Relaxed structures from a DFT study of a Si vacancy near the interface of SiO2 on 4H-SiC(11-20)

They can include metastable forms and reference structures, such as a clean host or a free molecule. Learned potentials proposed many of the starting structures, and made any amorphous part.

A periodic cell (C80H4O57Si105, charge -1, net moment 1 μB), relaxed in r2SCAN:
246
Lattice="10.6618 0 0 0 10.0772 0 0.455 0.5969 26.1351" pbc="T T T"
C 8.099 2.132 0.498
Si 2.811 0.17 0.61
C 2.825 2.097 0.581
C 4.56 7.092 0.647
C 10.118 7.217 0.633
Si 6.356 7.633 0.645
C 6.435 9.524 0.601
Si 8.135 0.216 0.685
Si 4.575 5.202 0.719
C 1.104 9.528 0.734
Si 1.016 2.664 0.778
Si 6.328 2.72 0.757
C 0.916 4.554 0.794
C 6.327 4.583 0.81
Si 9.898 5.43 0.823
Si 1.176 7.669 0.854
Si 9.022 2.724 2.13
Si 0.133 0.147 2.204
Si 5.458 0.146 2.153
Si 3.703 2.675 2.181
C 3.687 4.559 2.24
C 7.041 7.026 2.238
Si 3.724 7.715 2.242
C 3.683 9.621 2.188
C 9.024 9.816 2.195
C 5.466 2.035 2.254
C 0.131 2.06 2.262
C 9.016 4.628 2.285
Si 1.908 5.172 2.284
Si 7.237 5.2 2.315
C 1.995 7.039 2.353
Si 2.805 0.163 3.739
Si 8.138 0.168 3.733
C 2.802 2.055 3.739
C 8.13 2.083 3.726
C 6.357 9.614 3.727
Si 1.018 2.675 3.787
Si 6.352 2.671 3.784
C 1.025 4.548 3.819
C 6.339 4.553 3.826
Si 4.576 5.199 3.783
Si 9.912 5.198 3.813
C 4.596 7.1 3.79
Si 1.043 7.719 3.797
Si 6.369 7.737 3.782
C 1.034 9.606 3.758
C 10.014 7.032 3.944
Si 0.134 0.158 5.294
Si 5.466 0.162 5.282
C 0.129 2.05 5.325
C 5.462 2.051 5.322
Si 3.685 2.679 5.289
Si 9.014 2.68 5.289
C 3.685 4.568 5.323
C 9.013 4.56 5.343
Si 1.91 5.202 5.332
Si 7.243 5.197 5.333
C 7.25 7.096 5.32
Si 3.696 7.722 5.314
Si 9.017 7.733 5.305
C 3.69 9.61 5.295
C 9.013 9.619 5.296
C 1.931 7.097 5.352
Si 2.797 0.162 6.831
Si 8.129 0.164 6.833
C 2.794 2.057 6.837
C 8.125 2.056 6.844
Si 6.36 7.72 6.846
C 6.352 9.608 6.836
Si 1.015 2.681 6.856
Si 6.349 2.68 6.853
C 1.02 4.57 6.874
C 6.352 4.569 6.873
Si 4.578 5.2 6.852
Si 9.906 5.205 6.858
C 4.587 7.095 6.852
C 9.907 7.102 6.87
Si 1.024 7.72 6.86
C 1.019 9.61 6.85
C 5.457 2.057 8.399
C 10.787 2.059 8.409
Si 3.679 2.679 8.374
Si 9.011 2.683 8.384
C 3.688 4.568 8.396
C 9.02 4.571 8.4
Si 1.912 5.202 8.401
Si 7.245 5.202 8.397
C 1.917 7.098 8.403
C 7.249 7.097 8.391
Si 3.693 7.718 8.376
Si 9.023 7.724 8.393
C 3.683 9.607 8.381
C 9.012 9.613 8.385
Si 5.46 10.239 8.375
Si 10.79 10.242 8.386
C 2.786 2.053 9.91
C 8.118 2.06 9.931
Si 1.011 2.684 9.95
Si 6.342 2.681 9.939
C 1.028 4.571 9.95
C 6.358 4.57 9.942
Si 4.582 5.198 9.928
Si 9.914 5.203 9.925
C 4.588 7.092 9.909
C 9.921 7.099 9.932
Si 1.03 7.724 9.932
Si 6.364 7.722 9.917
C 1.011 9.616 9.936
C 6.344 9.612 9.924
Si 2.79 10.236 9.917
Si 8.122 10.242 9.918
Si 3.666 2.674 11.439
Si 3.702 7.707 11.433
C 5.443 2.061 11.49
C 10.771 2.075 11.519
Si 9.001 2.686 11.466
C 3.694 4.557 11.469
C 9.033 4.574 11.464
Si 1.927 5.204 11.481
Si 7.255 5.202 11.468
C 1.927 7.099 11.468
C 7.277 7.099 11.451
Si 9.049 7.73 11.464
C 3.676 9.598 11.462
C 9.005 9.617 11.461
Si 5.441 10.246 11.459
Si 10.781 10.253 11.477
C 2.734 2.03 12.924
C 4.647 7.031 12.91
C 8.082 2.043 13.003
Si 6.328 2.683 13.044
C 6.376 4.566 13.028
Si 4.595 5.154 13.011
Si 9.947 5.226 12.976
C 9.952 7.109 13.013
Si 1.071 7.739 13.017
Si 6.382 7.734 12.959
C 0.997 9.615 13.018
C 6.303 9.625 12.996
Si 2.763 10.227 12.995
Si 8.082 10.223 12.992
Si 1.016 2.72 13.068
C 1.079 4.617 13.058
Si 3.564 2.59 14.448
Si 8.971 2.727 14.45
Si 3.856 7.675 14.407
C 9.034 4.607 14.488
Si 7.284 5.296 14.504
C 2.073 7.202 14.541
C 7.26 7.156 14.508
Si 9.019 7.699 14.535
C 3.719 9.517 14.489
C 8.985 9.554 14.476
Si 10.695 10.213 14.52
C 5.353 2.035 14.575
C 10.716 2.032 14.596
C 3.722 4.494 14.6
Si 1.989 5.321 14.607
Si 5.446 10.217 14.587
H 8.494 9.931 15.381
H 2.867 2.077 15.643
O 4.758 7.258 15.745
O 0.958 5.051 15.837
O 3.057 9.472 15.818
O 6.197 9.461 15.845
O 5.466 2.689 15.892
O 6.434 5.002 15.869
Si 10.012 5.31 15.924
O 9.698 6.921 15.863
O 0.558 9.462 15.874
O 8.444 2.337 15.973
O 0.331 2.426 16.006
Si 4.985 4.282 16
Si 6.296 7.814 15.98
Si 1.78 8.4 15.969
Si 9.676 2.802 16.954
O 9.595 4.423 17.229
O 4.357 4.624 17.435
O 6.95 7.478 17.43
O 1.652 7.595 17.353
O 9.672 2.065 18.354
Si 7.178 8.125 18.916
Si 4.558 4.298 18.999
Si 1.735 7.806 18.952
O 8.617 8.885 18.959
O 5.87 9.061 19.129
O 3.312 8.069 19.197
O 3.971 2.847 19.302
O 0.635 8.935 19.34
O 6.128 4.315 19.355
O 3.749 10.46 19.61
Si 4.422 9.039 19.845
Si 9.32 2.119 19.93
O 3.772 5.365 19.896
O 1.415 6.493 19.851
Si 9.839 9.215 19.999
O 7.212 7.086 20.142
O 7.769 2.456 20.17
Si 3.307 1.754 20.258
O 1.711 1.975 20.263
O 9.693 0.666 20.474
O 10.184 3.217 20.733
Si 6.878 3.703 20.659
Si 2.486 5.721 20.806
Si 1.005 2.981 21.318
O 7.753 4.873 21.325
O 1.779 4.398 21.381
O 9.73 8.392 21.369
O 4.61 8.653 21.398
Si 7.194 6.36 21.594
O 5.796 3.264 21.748
O 3.727 1.787 21.811
O 3.036 6.627 22.033
O 5.67 6.363 22.149
Si 4.434 7.383 22.389
Si 5.008 2.22 22.682
O 8.126 7.018 22.73
O 1.024 2.316 22.797
Si 9.004 8.375 22.815
O 5.916 0.942 22.985
O 7.992 9.601 23.081
Si 7.22 0.677 23.919
O 8.078 2.058 23.906
O 4.462 7.929 23.898
O 10.149 8.334 23.944
O 4.533 2.924 24.037
O 10.042 3.793 24.025
Si 0.857 3.158 24.173
O 2.228 4.042 24.334
O 7.592 4.586 24.417
Si 8.647 3.33 24.743
Si 3.636 3.687 25.13
Si 3.995 8.38 25.372
Si 10.305 8.998 25.423
O 6.488 10.466 25.364
O 4.317 5.115 25.528
Si 7.772 5.795 25.518
O 7.455 7.416 25.453
O 0.963 10.007 25.525
O 3.905 10.021 25.469
O 9.142 10.15 25.468
O 0.754 2.487 25.642
H 6.003 2.864 25.739
O 9.369 5.621 25.72
O 2.52 7.768 25.674
H 1.886 5.556 26.055

A periodic cell (C80H4O57Si105, net moment 2 μB), relaxed in r2SCAN:
246
Lattice="10.6618 0 0 0 10.0772 0 0.455 0.5969 26.1351" pbc="T T T"
C 8.099 2.144 0.502
Si 2.824 0.171 0.61
C 2.822 2.093 0.58
C 4.558 7.093 0.642
C 10.151 7.203 0.565
Si 6.351 7.638 0.637
C 6.435 9.527 0.591
Si 8.121 0.239 0.669
Si 4.573 5.201 0.714
C 1.103 9.522 0.725
Si 1.014 2.653 0.763
Si 6.323 2.729 0.755
C 0.915 4.551 0.788
C 6.331 4.592 0.806
Si 9.894 5.391 0.821
Si 1.223 7.67 0.843
Si 9.018 2.732 2.132
Si 0.155 0.15 2.206
Si 5.459 0.151 2.154
Si 3.7 2.675 2.181
C 3.687 4.559 2.237
C 7.047 7.044 2.232
Si 3.733 7.715 2.243
C 3.686 9.62 2.187
C 9.021 9.845 2.201
C 5.465 2.038 2.251
C 0.123 2.057 2.256
C 9.017 4.643 2.29
Si 1.911 5.165 2.286
Si 7.231 5.211 2.314
C 1.994 7.038 2.351
Si 2.813 0.166 3.744
C 2.802 2.055 3.738
C 8.132 2.085 3.72
C 6.355 9.617 3.728
Si 8.123 0.174 3.764
Si 1.02 2.669 3.793
Si 6.347 2.673 3.785
C 1.027 4.545 3.817
C 6.342 4.557 3.822
Si 4.575 5.198 3.786
Si 9.918 5.188 3.83
C 4.598 7.099 3.787
Si 1.062 7.725 3.809
Si 6.37 7.74 3.787
C 1.038 9.607 3.756
C 10.032 7.029 3.977
Si 0.136 0.159 5.304
Si 5.464 0.165 5.292
C 0.13 2.049 5.324
C 5.463 2.053 5.32
Si 3.686 2.679 5.295
Si 9.016 2.678 5.299
C 3.687 4.568 5.322
C 9.013 4.558 5.346
Si 1.913 5.196 5.34
Si 7.241 5.197 5.34
C 7.25 7.097 5.319
Si 3.701 7.722 5.32
Si 9.013 7.735 5.331
C 3.69 9.61 5.295
C 9.014 9.619 5.301
C 1.933 7.094 5.353
Si 2.798 0.162 6.84
Si 8.127 0.165 6.847
C 2.795 2.057 6.837
C 8.125 2.056 6.844
C 1.019 9.608 6.85
C 6.351 9.609 6.837
Si 1.017 2.68 6.865
Si 6.349 2.681 6.861
C 1.021 4.569 6.875
C 6.353 4.569 6.873
Si 4.578 5.199 6.86
Si 9.907 5.201 6.87
C 4.586 7.095 6.851
C 9.909 7.099 6.875
Si 1.026 7.719 6.871
Si 6.359 7.721 6.854
C 5.458 2.057 8.399
C 10.788 2.059 8.409
Si 3.68 2.679 8.381
Si 9.012 2.683 8.392
C 3.688 4.568 8.397
C 9.02 4.571 8.402
Si 1.913 5.201 8.409
Si 7.245 5.202 8.405
C 1.917 7.097 8.404
C 7.248 7.097 8.391
Si 3.693 7.719 8.384
Si 9.021 7.724 8.404
C 3.683 9.607 8.381
C 9.012 9.612 8.387
Si 5.459 10.24 8.384
Si 10.79 10.242 8.394
C 2.786 2.053 9.911
C 8.118 2.06 9.932
Si 6.342 2.682 9.946
C 6.358 4.57 9.943
Si 4.582 5.198 9.934
Si 9.914 5.203 9.933
C 4.588 7.092 9.909
C 9.921 7.098 9.934
Si 1.03 7.724 9.939
Si 6.363 7.722 9.924
C 1.011 9.616 9.937
C 6.344 9.612 9.926
Si 2.789 10.237 9.924
Si 8.121 10.242 9.926
Si 1.012 2.684 9.957
C 1.028 4.571 9.95
Si 3.666 2.675 11.444
Si 3.701 7.708 11.439
C 5.443 2.062 11.491
C 10.771 2.075 11.52
Si 9.001 2.687 11.472
C 3.694 4.557 11.47
C 9.032 4.574 11.466
Si 1.927 5.205 11.487
Si 7.254 5.202 11.474
C 1.927 7.099 11.469
C 7.277 7.1 11.452
Si 9.048 7.731 11.471
C 3.675 9.598 11.464
C 9.004 9.617 11.464
Si 5.44 10.247 11.465
Si 10.78 10.253 11.483
C 2.734 2.031 12.925
C 4.646 7.032 12.911
C 8.082 2.044 13.004
Si 6.328 2.684 13.05
C 6.376 4.567 13.03
Si 4.595 5.155 13.015
Si 9.947 5.227 12.982
C 9.951 7.11 13.015
Si 1.07 7.739 13.021
Si 6.381 7.735 12.963
C 0.996 9.616 13.02
C 6.302 9.626 12.998
Si 2.762 10.228 13
Si 8.081 10.224 12.998
Si 1.016 2.721 13.073
C 1.078 4.617 13.06
Si 3.854 7.676 14.41
Si 3.564 2.59 14.452
Si 8.97 2.728 14.453
C 9.034 4.608 14.49
Si 7.284 5.297 14.508
C 2.071 7.202 14.542
C 7.259 7.157 14.51
Si 9.018 7.7 14.54
C 3.718 9.518 14.492
C 8.985 9.555 14.479
Si 10.694 10.214 14.524
C 5.352 2.036 14.579
C 10.716 2.033 14.598
C 3.721 4.494 14.601
Si 1.989 5.322 14.611
Si 5.445 10.218 14.593
H 8.493 9.932 15.384
H 2.863 2.076 15.644
O 4.756 7.256 15.746
O 0.957 5.051 15.839
O 3.056 9.472 15.82
O 6.196 9.461 15.847
O 5.463 2.691 15.894
O 6.433 5.002 15.871
Si 10.011 5.311 15.928
O 9.698 6.922 15.866
O 0.557 9.462 15.877
O 8.442 2.337 15.974
O 0.331 2.428 16.006
Si 4.983 4.285 16.002
Si 6.293 7.813 15.981
Si 1.779 8.4 15.971
Si 9.675 2.803 16.954
O 9.594 4.423 17.232
O 4.352 4.629 17.435
O 6.944 7.477 17.433
O 1.652 7.593 17.353
O 9.671 2.063 18.354
Si 7.174 8.136 18.909
O 8.614 8.897 18.946
Si 4.555 4.295 18.995
Si 1.734 7.804 18.95
O 5.864 9.072 19.127
O 3.316 8.048 19.2
O 4.008 2.825 19.287
O 0.639 8.942 19.336
O 6.123 4.34 19.361
O 3.712 10.444 19.615
Si 4.415 9.036 19.838
Si 9.312 2.12 19.925
O 3.746 5.334 19.904
O 1.403 6.498 19.858
Si 9.839 9.224 19.98
O 7.216 7.105 20.146
Si 3.302 1.758 20.24
O 1.712 2.012 20.243
O 7.76 2.459 20.165
O 9.689 0.668 20.476
O 10.168 3.218 20.738
Si 6.878 3.713 20.651
Si 2.47 5.722 20.81
Si 0.994 2.994 21.309
O 7.758 4.877 21.323
O 9.72 8.392 21.349
O 1.748 4.418 21.412
O 4.614 8.656 21.394
Si 7.196 6.363 21.584
O 3.717 1.8 21.799
O 5.803 3.274 21.753
O 3.035 6.629 22.034
O 5.673 6.361 22.147
Si 4.436 7.381 22.372
Si 4.999 2.228 22.663
O 8.124 7.018 22.735
O 1.017 2.311 22.788
Si 8.998 8.375 22.788
O 5.901 0.942 22.97
O 7.997 9.602 23.094
Si 7.199 0.68 23.896
O 8.073 2.051 23.911
O 4.474 7.926 23.889
O 10.162 8.345 23.914
O 4.533 2.913 24.036
O 10.042 3.796 24.03
Si 0.856 3.152 24.159
O 2.222 4.039 24.341
O 7.591 4.587 24.418
Si 8.643 3.33 24.728
Si 3.637 3.682 25.119
Si 4.007 8.377 25.354
Si 10.329 9.035 25.361
O 6.489 10.469 25.356
O 4.315 5.109 25.529
Si 7.769 5.802 25.507
O 7.46 7.425 25.452
O 1.002 10.005 25.502
O 3.904 10.016 25.469
O 9.173 10.164 25.484
O 0.749 2.477 25.632
H 6.006 2.871 25.733
O 9.372 5.639 25.709
O 2.526 7.758 25.657
H 1.886 5.545 26.046

A periodic cell (C80H4O57Si105, charge -3, net moment 1 μB), relaxed in r2SCAN:
246
Lattice="10.6618 0 0 0 10.0772 0 0.455 0.5969 26.1351" pbc="T T T"
C 8.096 2.12 0.482
C 10.14 7.155 0.529
Si 2.79 0.156 0.622
C 2.827 2.089 0.587
C 6.432 9.522 0.609
Si 8.151 0.188 0.714
Si 4.582 5.204 0.735
C 4.579 7.092 0.659
Si 6.385 7.63 0.671
C 1.089 9.512 0.733
Si 1.019 2.661 0.805
Si 6.338 2.712 0.765
C 0.928 4.533 0.801
C 6.325 4.575 0.824
Si 9.911 5.43 0.803
Si 1.141 7.638 0.822
Si 9.023 2.7 2.136
Si 0.079 0.125 2.203
Si 5.456 0.139 2.156
Si 3.707 2.672 2.188
C 3.687 4.557 2.249
C 7.072 7.025 2.249
Si 3.707 7.709 2.248
C 3.674 9.616 2.195
C 8.998 9.802 2.193
C 0.142 2.049 2.273
C 5.469 2.03 2.264
C 9.029 4.605 2.286
Si 1.9 5.17 2.289
Si 7.265 5.205 2.321
C 1.979 7.034 2.346
Si 2.783 0.151 3.737
Si 8.152 0.164 3.691
C 2.802 2.047 3.746
C 6.353 9.613 3.731
C 8.121 2.087 3.752
Si 1.015 2.676 3.782
Si 6.361 2.675 3.79
C 1.025 4.541 3.825
C 6.338 4.556 3.832
Si 4.581 5.205 3.783
Si 9.91 5.238 3.816
C 4.597 7.103 3.797
Si 0.983 7.69 3.794
Si 6.386 7.734 3.773
C 1.02 9.594 3.762
C 9.996 7.017 3.95
Si 0.121 0.15 5.28
Si 5.464 0.158 5.27
C 0.124 2.048 5.33
C 5.457 2.05 5.331
Si 3.684 2.678 5.284
Si 9.005 2.687 5.285
C 3.683 4.567 5.329
Si 1.903 5.212 5.322
Si 7.248 5.199 5.328
C 7.251 7.093 5.331
Si 3.692 7.719 5.311
Si 9.044 7.708 5.271
C 3.687 9.609 5.301
C 9.01 9.611 5.296
C 9.007 4.555 5.355
C 1.942 7.1 5.358
Si 2.789 0.159 6.822
Si 8.131 0.156 6.815
C 2.788 2.056 6.843
Si 1.008 2.683 6.845
Si 6.35 2.678 6.848
Si 4.577 5.2 6.846
Si 9.9 5.219 6.845
Si 1.014 7.715 6.847
Si 6.365 7.717 6.838
C 6.349 9.606 6.84
C 8.121 2.05 6.856
C 1.015 4.571 6.878
C 6.348 4.566 6.882
C 4.591 7.094 6.862
C 9.9 7.107 6.903
C 1.014 9.608 6.855
C 5.452 2.055 8.407
C 10.783 2.058 8.415
Si 3.674 2.678 8.366
Si 9.006 2.683 8.376
C 3.683 4.567 8.402
C 9.017 4.571 8.407
Si 1.907 5.203 8.391
Si 7.244 5.202 8.39
C 1.915 7.098 8.411
C 7.248 7.096 8.403
Si 3.69 7.716 8.368
Si 9.024 7.724 8.396
C 3.68 9.606 8.385
C 9.008 9.613 8.394
Si 5.458 10.237 8.365
Si 10.785 10.239 8.376
C 2.781 2.051 9.915
C 8.113 2.06 9.94
Si 1.006 2.684 9.941
Si 6.338 2.68 9.934
C 6.353 4.569 9.948
Si 4.578 5.197 9.921
Si 9.909 5.204 9.92
C 4.585 7.091 9.915
Si 1.026 7.722 9.926
Si 6.361 7.72 9.912
C 1.007 9.615 9.942
C 6.34 9.611 9.93
Si 2.786 10.235 9.909
Si 8.119 10.241 9.911
C 1.023 4.571 9.955
C 9.918 7.098 9.952
Si 3.66 2.673 11.434
Si 3.699 7.706 11.429
C 5.437 2.06 11.495
C 10.766 2.074 11.524
Si 8.995 2.686 11.463
C 3.69 4.555 11.474
C 9.028 4.573 11.471
Si 1.923 5.204 11.475
Si 7.251 5.201 11.464
C 1.924 7.098 11.474
C 7.275 7.098 11.458
Si 9.046 7.73 11.466
C 3.672 9.597 11.466
C 9 9.617 11.468
Si 5.438 10.245 11.453
Si 10.777 10.251 11.471
C 2.728 2.029 12.928
C 4.644 7.03 12.914
C 8.076 2.042 13.011
Si 6.322 2.682 13.042
C 6.372 4.565 13.033
Si 4.591 5.153 13.006
Si 9.943 5.226 12.974
C 9.948 7.109 13.024
Si 1.068 7.738 13.014
Si 6.379 7.733 12.956
C 0.993 9.614 13.022
C 6.299 9.624 12.999
Si 2.759 10.226 12.991
Si 8.079 10.222 12.991
Si 1.01 2.718 13.063
C 1.075 4.616 13.062
Si 3.559 2.59 14.445
Si 3.852 7.675 14.404
Si 8.966 2.727 14.45
C 9.03 4.607 14.492
Si 7.278 5.296 14.502
C 2.07 7.201 14.543
C 7.255 7.156 14.511
Si 9.014 7.699 14.536
C 3.714 9.516 14.489
C 8.981 9.555 14.481
Si 10.692 10.211 14.517
C 5.346 2.035 14.576
C 10.711 2.032 14.596
C 3.718 4.493 14.603
Si 1.984 5.32 14.603
Si 5.442 10.216 14.582
H 8.492 9.933 15.386
H 2.868 2.081 15.646
O 4.752 7.261 15.748
O 0.953 5.055 15.838
O 3.052 9.473 15.82
O 6.19 9.463 15.846
O 5.465 2.689 15.895
O 6.43 5.002 15.871
Si 10.007 5.313 15.921
O 9.69 6.922 15.872
O 0.555 9.462 15.876
O 8.444 2.34 15.98
O 0.331 2.428 16.008
Si 4.981 4.281 16
Si 6.291 7.815 15.976
Si 1.777 8.399 15.967
Si 9.678 2.807 16.955
O 9.595 4.428 17.231
O 4.355 4.623 17.436
O 6.943 7.48 17.427
O 1.65 7.592 17.352
O 9.682 2.075 18.357
Si 7.174 8.134 18.91
O 8.605 8.911 18.93
Si 4.558 4.314 19.005
Si 1.73 7.821 18.95
O 5.864 9.066 19.12
O 3.303 8.102 19.186
O 3.959 2.872 19.319
O 0.622 8.948 19.315
O 6.128 4.322 19.352
O 3.767 10.486 19.602
Si 4.42 9.057 19.848
Si 9.329 2.135 19.936
O 3.775 5.399 19.881
O 1.419 6.514 19.858
Si 9.826 9.226 19.984
O 7.22 7.093 20.128
O 7.778 2.478 20.159
Si 3.317 1.766 20.28
O 1.72 1.975 20.279
O 9.693 0.675 20.464
O 10.2 3.227 20.731
Si 6.878 3.715 20.665
Si 2.496 5.739 20.812
Si 1.016 2.987 21.337
O 7.755 4.889 21.312
O 9.703 8.384 21.329
O 1.795 4.405 21.361
O 4.604 8.667 21.393
Si 7.199 6.377 21.594
O 5.791 3.268 21.738
O 3.749 1.781 21.822
O 3.044 6.646 22.033
O 5.667 6.377 22.12
Si 4.443 7.404 22.406
Si 5.027 2.225 22.709
O 8.126 7.041 22.716
O 1.04 2.324 22.804
Si 9.004 8.404 22.803
O 5.942 0.959 22.999
O 7.981 9.623 23.036
O 8.09 2.076 23.898
O 4.497 7.951 23.9
O 10.172 8.395 23.881
Si 7.253 0.685 23.95
O 4.534 2.95 24.036
O 10.044 3.785 24.002
Si 0.858 3.167 24.194
O 2.237 4.041 24.325
O 7.579 4.593 24.402
Si 8.651 3.348 24.768
Si 3.635 3.69 25.155
Si 4.021 8.389 25.396
Si 10.305 8.967 25.424
O 6.485 10.46 25.365
O 4.321 5.117 25.536
Si 7.769 5.779 25.537
O 7.465 7.402 25.461
O 0.936 10.025 25.521
O 3.917 10.03 25.475
O 9.11 10.119 25.454
O 0.756 2.499 25.652
O 9.354 5.537 25.733
O 2.559 7.769 25.661
H 5.992 2.866 25.756
H 1.898 5.545 26.067

A periodic cell (C80H4O57Si105, net moment 2 μB), relaxed in r2SCAN:
246
Lattice="10.6618 0 0 0 10.0772 0 0.455 0.5969 26.1351" pbc="T T T"
Si 2.81 0.182 0.619
C 2.8 2.105 0.585
C 8.09 2.073 0.558
Si 4.532 5.172 0.692
C 4.54 7.059 0.673
Si 6.382 7.44 0.688
C 6.468 9.406 0.71
Si 8.148 0.14 0.779
Si 0.99 2.68 0.768
Si 6.309 2.689 0.763
C 0.877 4.588 0.774
C 6.292 4.56 0.766
Si 9.858 5.448 0.824
C 1.098 9.551 0.767
C 10.002 7.346 0.933
Si 1.191 7.714 0.91
Si 8.978 2.779 2.131
Si 5.457 0.122 2.179
Si 0.152 0.207 2.237
Si 3.682 2.68 2.18
C 3.658 4.56 2.228
Si 7.138 5.383 2.222
C 3.677 9.629 2.195
C 5.444 2.023 2.253
C 0.088 2.104 2.262
C 8.933 4.713 2.25
Si 1.889 5.193 2.274
Si 3.72 7.724 2.253
C 9.485 7.973 2.268
C 9.108 9.496 2.261
C 1.988 7.06 2.38
C 9.876 7.255 3.621
Si 8.151 0.16 3.744
C 2.777 2.09 3.736
C 8.127 2.082 3.694
Si 9.863 5.302 3.747
C 6.37 9.605 3.726
Si 2.809 0.199 3.751
Si 0.991 2.724 3.789
Si 6.344 2.705 3.753
C 0.975 4.612 3.8
C 6.322 4.624 3.775
Si 4.542 5.214 3.775
C 4.571 7.109 3.792
Si 6.342 7.713 3.812
Si 1.041 7.771 3.812
C 1.046 9.655 3.773
Si 0.137 0.203 5.309
Si 5.47 0.185 5.282
C 0.12 2.093 5.321
C 5.459 2.089 5.299
Si 3.673 2.708 5.286
Si 9.01 2.722 5.267
C 3.66 4.595 5.312
C 9.005 4.626 5.293
Si 1.886 5.234 5.327
Si 7.225 5.235 5.314
C 1.899 7.129 5.346
C 7.253 7.124 5.33
Si 3.681 7.75 5.314
Si 9.012 7.782 5.255
C 3.693 9.64 5.293
C 9.016 9.659 5.304
Si 2.797 0.194 6.837
Si 8.125 0.204 6.837
C 2.788 2.087 6.831
C 8.121 2.101 6.822
Si 6.341 2.713 6.844
Si 4.564 5.229 6.846
Si 9.896 5.238 6.837
C 4.575 7.125 6.841
C 9.903 7.134 6.804
Si 6.351 7.755 6.849
C 6.351 9.643 6.832
Si 1.01 2.714 6.859
C 1.008 4.602 6.863
C 6.34 4.6 6.851
Si 1.016 7.756 6.863
C 1.018 9.644 6.85
Si 5.457 0.193 8.377
Si 10.787 0.197 8.39
C 5.454 2.087 8.387
C 10.783 2.091 8.402
Si 3.675 2.709 8.373
Si 9.007 2.718 8.376
C 3.68 4.598 8.387
C 9.013 4.606 8.377
Si 1.904 5.231 8.398
Si 7.235 5.232 8.386
C 1.909 7.128 8.394
C 7.242 7.127 8.382
Si 3.687 7.747 8.377
Si 9.016 7.754 8.362
C 3.681 9.636 8.378
C 9.011 9.644 8.374
C 2.784 2.08 9.904
C 8.117 2.088 9.918
Si 1.009 2.712 9.949
Si 6.339 2.709 9.934
C 1.022 4.599 9.94
C 6.353 4.598 9.929
Si 4.577 5.225 9.925
Si 9.909 5.232 9.913
C 4.584 7.119 9.902
C 9.915 7.128 9.903
Si 6.361 7.75 9.917
Si 1.026 7.752 9.93
C 1.009 9.644 9.933
C 6.342 9.64 9.919
Si 2.788 10.264 9.92
Si 8.12 10.269 9.916
Si 3.665 2.699 11.438
C 7.274 7.124 11.444
Si 3.699 7.732 11.434
C 5.442 2.086 11.481
C 10.77 2.101 11.513
Si 9 2.712 11.46
C 3.692 4.582 11.464
C 9.03 4.6 11.451
Si 1.924 5.23 11.478
Si 7.251 5.227 11.463
C 1.923 7.124 11.461
Si 9.046 7.755 11.452
C 3.675 9.623 11.46
C 9.004 9.642 11.453
Si 5.44 10.271 11.459
Si 10.78 10.278 11.478
C 2.734 2.053 12.92
C 4.645 7.054 12.908
C 8.083 2.066 12.994
Si 6.329 2.705 13.04
C 6.375 4.589 13.021
Si 4.594 5.176 13.012
Si 9.946 5.249 12.97
C 9.95 7.132 13
Si 1.07 7.761 13.016
Si 6.381 7.756 12.959
C 0.996 9.637 13.015
C 6.303 9.647 12.993
Si 2.763 10.25 12.997
Si 8.082 10.245 12.989
Si 1.016 2.743 13.066
C 1.078 4.64 13.053
Si 3.566 2.609 14.447
Si 8.972 2.747 14.445
Si 3.857 7.696 14.411
C 9.034 4.626 14.48
Si 7.283 5.316 14.502
C 2.072 7.222 14.54
C 7.259 7.176 14.507
Si 9.019 7.718 14.529
C 3.719 9.538 14.491
C 8.986 9.574 14.471
Si 10.696 10.232 14.521
C 5.355 2.053 14.57
C 10.717 2.052 14.591
C 3.723 4.513 14.603
Si 1.989 5.342 14.607
Si 5.448 10.235 14.59
H 8.492 9.95 15.375
H 2.869 2.091 15.64
O 4.761 7.277 15.748
O 0.957 5.067 15.834
O 3.058 9.491 15.819
O 6.2 9.479 15.847
O 5.473 2.703 15.885
O 6.433 5.021 15.867
Si 10.011 5.325 15.921
O 9.701 6.937 15.854
O 0.557 9.478 15.874
O 0.334 2.444 16
O 8.445 2.352 15.967
Si 4.989 4.293 16.005
Si 6.3 7.831 15.987
Si 1.782 8.419 15.973
Si 9.678 2.813 16.949
O 9.595 4.434 17.225
O 6.962 7.49 17.437
O 1.664 7.611 17.359
O 4.375 4.6 17.456
O 9.679 2.059 18.343
Si 7.196 8.081 18.945
Si 4.572 4.239 19.012
Si 1.765 7.759 18.962
O 8.652 8.804 19.038
O 3.349 7.992 19.213
O 5.9 9.029 19.182
O 3.986 2.784 19.31
O 6.136 4.241 19.387
O 0.674 8.877 19.404
O 3.737 10.393 19.61
O 1.441 6.426 19.836
Si 9.34 2.081 19.919
O 3.799 5.294 19.933
Si 4.437 8.987 19.863
Si 9.88 9.168 20.057
O 7.789 2.389 20.183
O 7.205 7.012 20.154
Si 3.315 1.692 20.262
O 1.722 1.932 20.276
O 9.731 0.634 20.47
O 10.193 3.184 20.732
Si 6.887 3.621 20.682
Si 2.5 5.667 20.812
Si 1.01 2.941 21.318
O 1.785 4.354 21.406
O 7.736 4.801 21.365
O 4.611 8.617 21.425
O 9.798 8.4 21.471
Si 7.198 6.297 21.608
O 3.738 1.699 21.819
O 5.838 3.136 21.788
O 3.041 6.579 22.043
O 5.689 6.341 22.208
Si 4.429 7.344 22.407
Si 5.002 2.128 22.712
O 8.175 6.929 22.731
O 1.008 2.272 22.803
Si 9.021 8.296 22.88
O 5.867 0.837 23.107
O 7.991 9.504 23.164
O 4.408 7.889 23.923
Si 7.19 0.557 23.998
O 8.039 1.945 23.982
O 4.501 2.879 24.041
O 10.01 3.724 24.061
O 10.124 8.225 24.079
Si 0.838 3.111 24.173
O 2.19 4.019 24.338
O 7.608 4.494 24.444
Si 8.631 3.224 24.77
Si 3.607 3.665 25.112
O 7.359 7.364 25.354
Si 3.972 8.363 25.391
O 4.271 5.103 25.501
Si 7.756 5.762 25.467
Si 10.287 9.002 25.484
O 0.959 9.974 25.55
O 3.878 10.004 25.485
O 9.137 10.136 25.527
O 6.508 10.276 25.466
O 0.745 2.455 25.654
H 6.015 2.795 25.735
O 9.375 5.747 25.668
O 2.468 7.772 25.719
H 1.847 5.572 26.027
